Relaxed structures: Fm-3m Ag(111) on Fm-3m K2Pt(111)

13 cells of Ag(111) on 4 of K2Pt(111), with [4-1-3] along [10-1]; the film is strained by +1.8% and +1.8% in the plane and −1.2% along its normal. The learned potential PET-MAD placed the film on the substrate, for up to three pairs of terminations. DFT then relaxed up to 6 Å on each side of the interface, with the rest of the substrate held and the rest of the film rigid, and the same atoms of each slab alone.

The interface (Ag65K48Pt24), relaxed in r2SCAN+rVV10:
137
Lattice="10.5998 0 0 -5.2999 9.1797 0 0 0 48" pbc="T T F"
K 0.008 0.014 6.971
K 5.308 0.014 6.971
K -2.642 4.604 6.971
K 2.658 4.604 6.971
Pt 2.655 1.543 8.129
Pt 7.955 1.543 8.129
Pt 0.005 6.133 8.129
Pt 5.305 6.133 8.129
K 0.01 3.073 9.208
K 5.31 3.073 9.208
K -2.64 7.663 9.208
K 2.66 7.663 9.208
K 2.65 1.532 11.361
K 7.95 1.532 11.361
K 0 6.122 11.361
K 5.3 6.122 11.361
Pt 0 3.06 12.429
Pt 5.3 3.06 12.429
Pt -2.65 7.65 12.429
Pt 2.65 7.65 12.429
K 0 0 13.511
K 5.3 0 13.511
K -2.65 4.59 13.511
K 2.65 4.59 13.511
K 0 3.06 15.674
K 5.3 3.06 15.674
K -2.65 7.65 15.674
K 2.65 7.65 15.674
Pt 0 0 16.756
Pt 5.3 0 16.756
Pt -2.65 4.59 16.756
Pt 2.65 4.59 16.756
K 2.65 1.53 17.838
K 7.95 1.53 17.838
K 0 6.12 17.838
K 5.3 6.12 17.838
K 0 0 20.002
K 5.3 0 20.002
K -2.65 4.59 20.002
K 2.65 4.59 20.002
Pt 2.65 1.53 21.084
Pt 7.95 1.53 21.084
Pt 0 6.12 21.084
Pt 5.3 6.12 21.084
K 0 3.06 22.166
K 5.3 3.06 22.166
K -2.65 7.65 22.166
K 2.65 7.65 22.166
K 2.65 1.53 24.329
K 7.95 1.53 24.329
K 0 6.12 24.329
K 5.3 6.12 24.329
Pt 0 3.06 25.411
Pt 5.3 3.06 25.411
Pt -2.65 7.65 25.411
Pt 2.65 7.65 25.411
K 5.298 0.024 26.208
K 2.624 4.569 26.206
K 7.951 4.584 26.189
K -5.276 9.163 26.205
K 5.254 6.043 28.629
K 8.001 1.503 28.654
K -0.05 2.97 28.709
K 5.246 3.109 28.727
K -0.048 6.157 28.663
K -2.581 7.634 28.713
K 2.638 7.627 28.66
K 2.633 1.512 28.864
Pt 2.403 4.641 29.55
Pt 7.934 4.568 29.542
Pt 5.345 8.915 29.546
Pt 5.461 0.144 29.551
Ag 7.455 0.043 31.698
Ag 5.475 2.062 31.748
Ag 8.296 2.913 31.731
Ag 0.708 3.67 31.741
Ag 6.318 5.055 31.731
Ag -1.433 5.692 31.742
Ag 1.477 6.39 31.699
Ag 4.267 7.219 31.695
Ag -3.596 7.911 31.741
Ag -0.275 0.963 31.852
Ag 2.63 1.486 31.912
Ag 3.617 4.258 31.856
Ag -0.754 8.419 31.851
Ag 6.682 3.369 34.046
Ag -1.042 4.047 34.049
Ag -3.071 6.199 34.049
Ag 2.624 7.599 34.035
Ag 5.872 0.498 34.09
Ag 8.675 1.25 34.063
Ag 0.98 1.985 34.117
Ag 3.887 2.649 34.117
Ag 1.849 4.78 34.089
Ag 4.699 5.536 34.064
Ag -0.2 6.832 34.065
Ag 5.452 8.339 34.086
Ag -2.291 8.976 34.112
Ag 1.407 0.3 36.381
Ag 4.261 1.006 36.381
Ag 7.114 1.712 36.381
Ag -0.632 2.418 36.381
Ag 2.222 3.124 36.381
Ag 5.076 3.83 36.381
Ag 7.93 4.537 36.381
Ag 0.184 5.243 36.381
Ag 3.037 5.949 36.381
Ag 5.891 6.655 36.381
Ag -1.855 7.361 36.381
Ag 0.999 8.067 36.381
Ag 3.853 8.773 36.381
Ag 7.526 0.064 38.696
Ag -0.22 0.77 38.696
Ag 2.634 1.476 38.696
Ag 5.487 2.182 38.696
Ag 8.341 2.888 38.696
Ag 0.595 3.594 38.696
Ag 3.449 4.3 38.696
Ag 6.303 5.006 38.696
Ag -1.443 5.713 38.696
Ag 1.411 6.419 38.696
Ag 4.264 7.125 38.696
Ag -3.482 7.831 38.696
Ag -0.628 8.537 38.696
Ag 5.893 0.536 41.018
Ag 8.747 1.242 41.018
Ag 1.001 1.948 41.018
Ag 3.855 2.654 41.018
Ag 6.709 3.36 41.018
Ag -1.038 4.066 41.018
Ag 1.816 4.772 41.018
Ag 4.67 5.479 41.018
Ag -3.076 6.185 41.018
Ag -0.222 6.891 41.018
Ag 2.632 7.597 41.018
Ag 5.485 8.303 41.018
Ag -2.261 9.009 41.018

The strained slab of Fm-3m Ag(111) alone (Ag65), relaxed in r2SCAN+rVV10:
65
Lattice="10.5998 0 0 -5.2999 9.1797 0 0 0 22.4" pbc="T T F"
Ag 7.514 0.072 6.599
Ag -0.232 0.779 6.599
Ag 2.622 1.485 6.599
Ag 5.476 2.191 6.599
Ag 8.329 2.897 6.6
Ag 0.583 3.603 6.599
Ag 3.437 4.309 6.599
Ag 6.291 5.015 6.6
Ag -1.455 5.721 6.6
Ag 1.399 6.428 6.599
Ag 4.253 7.134 6.599
Ag -3.494 7.84 6.599
Ag -0.64 8.546 6.599
Ag 5.88 0.536 8.894
Ag 8.734 1.242 8.894
Ag 0.989 1.948 8.894
Ag 3.842 2.654 8.894
Ag 6.695 3.361 8.895
Ag -1.05 4.066 8.894
Ag 1.804 4.772 8.894
Ag 4.658 5.48 8.894
Ag -3.088 6.185 8.894
Ag -0.234 6.891 8.894
Ag 2.619 7.597 8.894
Ag 5.473 8.304 8.894
Ag -2.273 9.009 8.894
Ag 1.4 0.301 11.197
Ag 4.254 1.007 11.197
Ag 7.107 1.713 11.197
Ag -0.639 2.419 11.197
Ag 2.215 3.125 11.197
Ag 5.069 3.832 11.197
Ag 7.923 4.538 11.197
Ag 0.177 5.244 11.197
Ag 3.031 5.95 11.197
Ag 5.884 6.656 11.197
Ag -1.862 7.362 11.197
Ag 0.992 8.068 11.197
Ag 3.846 8.774 11.197
Ag 7.519 0.065 13.513
Ag -0.227 0.771 13.513
Ag 2.627 1.477 13.513
Ag 5.481 2.183 13.513
Ag 8.334 2.889 13.513
Ag 0.588 3.595 13.513
Ag 3.442 4.301 13.513
Ag 6.296 5.008 13.513
Ag -1.45 5.714 13.513
Ag 1.404 6.42 13.513
Ag 4.257 7.126 13.513
Ag -3.489 7.832 13.513
Ag -0.635 8.538 13.513
Ag 5.886 0.537 15.835
Ag 8.74 1.243 15.835
Ag 0.994 1.949 15.835
Ag 3.848 2.655 15.835
Ag 6.702 3.361 15.835
Ag -1.044 4.067 15.835
Ag 1.809 4.774 15.835
Ag 4.663 5.48 15.835
Ag -3.083 6.186 15.835
Ag -0.229 6.892 15.835
Ag 2.625 7.598 15.835
Ag 5.479 8.304 15.835
Ag -2.267 9.01 15.835
